Relaxed structures: Fd-3m HfW2(111) on P63mc BeO(0001)A

1 cell of HfW2(111) on 4 of BeO(0001)A, with [1-10] along [11-20]; the film is strained by +0.6% and +0.6% in the plane and −0.3% along its normal. The learned potential PET-MAD placed the film on the substrate, for up to three pairs of terminations. DFT then relaxed up to 6 Å on each side of the interface, with the rest of the substrate held and the rest of the film rigid, and the same atoms of each slab alone.

The strained slab of Fd-3m HfW2(111) alone (6 Hf and 12 W atoms), relaxed in r2SCAN+rVV10:
18
Lattice="5.3774 0 0 -2.6887 4.657 0 0 0 25.6" pbc="T T F"
Hf 1.336 3.886 7.212
W 1.346 0.776 7.661
Hf -1.345 2.33 8.222
W 0.001 0 9.766
W 1.345 2.329 9.766
W 0.003 4.656 9.765
Hf -1.343 2.329 11.396
W 1.346 3.881 11.926
Hf 1.346 0.776 12.47
W 4.035 0.774 14.107
W 0.003 3.105 14.105
W 2.689 3.105 14.105
Hf 1.346 0.775 15.764
W -1.341 2.327 16.267
Hf 1.347 3.879 16.894
W 0.029 1.532 18.359
W 2.67 1.531 18.362
W -1.343 3.905 18.36

The interface (36 Be, 6 Hf, 36 O and 12 W atoms), relaxed in r2SCAN+rVV10:
90
Lattice="5.3774 0 0 -2.6887 4.657 0 0 0 46.08" pbc="T T F"
Be -1.344 2.332 7.011
O 4.033 0.873 7.577
O -0.081 3.062 7.577
O 2.77 3.061 7.577
O 1.344 0.78 7.733
Be 1.344 3.884 7.967
Be 0.093 1.503 8.23
Be 2.596 1.503 8.228
Be -1.345 3.991 8.228
O 1.343 3.883 9.717
O -0.001 1.554 9.842
O 2.688 1.554 9.841
O -1.346 3.882 9.84
Be 4.032 0.769 10.339
Be 0.007 3.111 10.34
Be 2.68 3.111 10.34
Be 1.344 0.777 10.374
O 1.344 0.776 11.99
O 4.033 0.776 11.99
O 0 3.105 11.99
O 2.689 3.105 11.99
Be 0 1.552 12.523
Be 2.689 1.552 12.523
Be -1.344 3.881 12.523
Be 1.344 3.881 12.523
O 0 1.552 14.173
O 2.689 1.552 14.173
O -1.344 3.881 14.173
O 1.344 3.881 14.173
Be 1.344 0.776 14.706
Be 4.033 0.776 14.706
Be 0 3.105 14.706
Be 2.689 3.105 14.706
O 1.344 0.776 16.356
O 4.033 0.776 16.356
O 0 3.105 16.356
O 2.689 3.105 16.356
Be 0 1.552 16.89
Be 2.689 1.552 16.89
Be -1.344 3.881 16.89
Be 1.344 3.881 16.89
O 0 1.552 18.54
O 2.689 1.552 18.54
O -1.344 3.881 18.54
O 1.344 3.881 18.54
Be 1.344 0.776 19.073
Be 4.033 0.776 19.073
Be 0 3.105 19.073
Be 2.689 3.105 19.073
O 1.344 0.776 20.723
O 4.033 0.776 20.723
O 0 3.105 20.723
O 2.689 3.105 20.723
Be 0 1.552 21.256
Be 2.689 1.552 21.256
Be -1.344 3.881 21.256
Be 1.344 3.881 21.256
O -0.002 1.553 22.896
O 2.695 1.554 22.895
O -1.343 3.875 22.895
O 1.346 3.88 22.897
Be 1.348 0.774 23.402
Be 4.035 0.76 23.453
Be 0.015 3.111 23.453
Be 2.677 3.111 23.453
O 1.351 0.772 25.023
O 4.037 0.803 25.095
O -0.021 3.088 25.095
O 2.714 3.09 25.094
Be 0.012 1.545 25.56
Be 2.69 1.553 25.568
Be -1.345 3.879 25.568
Hf 1.341 3.882 26.64
W -0.02 1.563 28.321
W 2.631 1.56 28.325
W -1.381 3.925 28.324
Hf 1.3 3.905 29.938
W 3.989 2.353 30.506
Hf 1.3 0.801 31.046
W 3.995 0.798 32.664
W -0.04 3.127 32.662
W 2.649 3.126 32.663
Hf 1.308 0.799 34.314
W 1.308 3.905 34.836
Hf 3.996 2.353 35.379
W 2.661 0.023 37.034
W 5.332 0.024 37.036
W 1.307 2.365 37.038
Hf 3.992 2.363 38.494
W 1.302 0.807 39.014

The strained slab of Fd-3m HfW2(111) alone (6 Hf and 12 W atoms), relaxed in r2SCAN+rVV10:
18
Lattice="5.3774 0 0 -2.6887 4.657 0 0 0 25.6" pbc="T T F"
Hf 1.359 3.87 6.764
W 0.029 1.534 8.116
W 2.664 1.537 8.127
W -1.345 3.908 8.128
Hf 1.344 3.879 9.771
W 4.026 2.33 10.286
Hf 1.341 0.776 10.838
W 4.033 0.775 12.462
W -0.001 3.104 12.461
W 2.688 3.103 12.462
Hf 1.346 0.776 14.112
W 1.346 3.882 14.634
Hf -1.343 2.33 15.177
W 5.37 0 16.835
W 1.346 2.341 16.837
W 0.011 4.656 16.832
Hf -1.347 2.34 18.293
W 1.34 0.784 18.813

The interface (36 Be, 6 Hf, 36 O and 12 W atoms), relaxed in r2SCAN+rVV10:
90
Lattice="5.3774 0 0 -2.6887 4.657 0 0 0 44.8" pbc="T T F"
O 1.344 0.777 6.502
O -0.002 3.108 6.502
O 2.69 3.108 6.501
Be -1.345 3.884 6.905
Be 0.241 1.694 7.021
Be 2.448 1.693 7.019
Be 1.344 3.609 7.017
O -0.014 1.545 8.598
O 2.703 1.545 8.597
O -1.345 3.882 8.647
O 1.344 3.898 8.596
Be 1.344 0.745 9.155
Be 4.033 0.777 9.152
Be -0.028 3.122 9.155
Be 2.716 3.122 9.155
O 1.344 0.776 10.79
O 4.033 0.776 10.79
O 0 3.105 10.79
O 2.689 3.105 10.79
Be 0 1.552 11.323
Be 2.689 1.552 11.323
Be -1.344 3.881 11.323
Be 1.344 3.881 11.323
O 0 1.552 12.973
O 2.689 1.552 12.973
O -1.344 3.881 12.973
O 1.344 3.881 12.973
Be 1.344 0.776 13.506
Be 4.033 0.776 13.506
Be 0 3.105 13.506
Be 2.689 3.105 13.506
O 1.344 0.776 15.156
O 4.033 0.776 15.156
O 0 3.105 15.156
O 2.689 3.105 15.156
Be 0 1.552 15.689
Be 2.689 1.552 15.689
Be -1.344 3.881 15.689
Be 1.344 3.881 15.689
O 0 1.552 17.339
O 2.689 1.552 17.339
O -1.344 3.881 17.339
O 1.344 3.881 17.339
Be 1.344 0.776 17.872
Be 4.033 0.776 17.872
Be 0 3.105 17.872
Be 2.689 3.105 17.872
O 1.344 0.776 19.522
O 4.033 0.776 19.522
O 0 3.105 19.522
O 2.689 3.105 19.522
Be 0 1.552 20.055
Be 2.689 1.552 20.055
Be -1.344 3.881 20.055
Be 1.344 3.881 20.055
O 0.001 1.55 21.698
O 2.689 1.559 21.704
O -1.352 3.874 21.704
O 1.353 3.874 21.704
Be 1.353 0.769 22.223
Be 4.026 0.769 22.224
Be 0.001 3.112 22.226
Be 2.689 3.102 22.279
O 1.359 0.765 23.853
O 4.021 0.765 23.853
O 0.001 3.116 23.858
O 2.69 3.1 24.007
Be 0.001 1.547 24.303
Be 2.69 1.503 24.462
Be -1.304 3.899 24.466
Be 1.305 3.9 24.475
O 0.002 1.539 25.85
W 1.416 0.716 27.129
W 3.959 0.712 27.125
W 0.003 3.171 27.133
Hf 2.682 3.09 28.632
W -0.006 1.537 29.26
Hf -0.007 4.641 29.796
W 1.341 2.315 31.416
W 4.021 2.316 31.414
W 2.682 4.638 31.413
Hf -0.011 4.643 33.051
W 2.68 3.091 33.601
Hf -0.01 1.541 34.137
W 2.68 1.542 35.771
W -1.354 3.871 35.769
W 1.337 3.87 35.769
Hf -0.008 1.549 37.368
W -0.008 4.647 37.871
Hf 2.676 3.095 38.285

The strained slab of Fd-3m HfW2(111) alone (6 Hf and 12 W atoms), relaxed in r2SCAN+rVV10:
18
Lattice="5.3774 0 0 -2.6887 4.657 0 0 0 25.6" pbc="T T F"
W 4.001 0.705 7.235
W 0.004 3.098 7.234
W 1.388 0.706 7.256
Hf 2.688 3.059 8.709
W -0.009 1.511 9.322
Hf 0.005 4.608 9.864
W 1.347 2.284 11.492
W 4.027 2.286 11.49
W 2.688 4.608 11.492
Hf -0.002 4.612 13.127
W 2.688 3.061 13.677
Hf -0.001 1.51 14.213
W 2.689 1.511 15.847
W -1.345 3.84 15.845
W 1.345 3.84 15.845
Hf 0.001 1.518 17.444
W 0.001 4.616 17.947
Hf 2.685 3.064 18.36
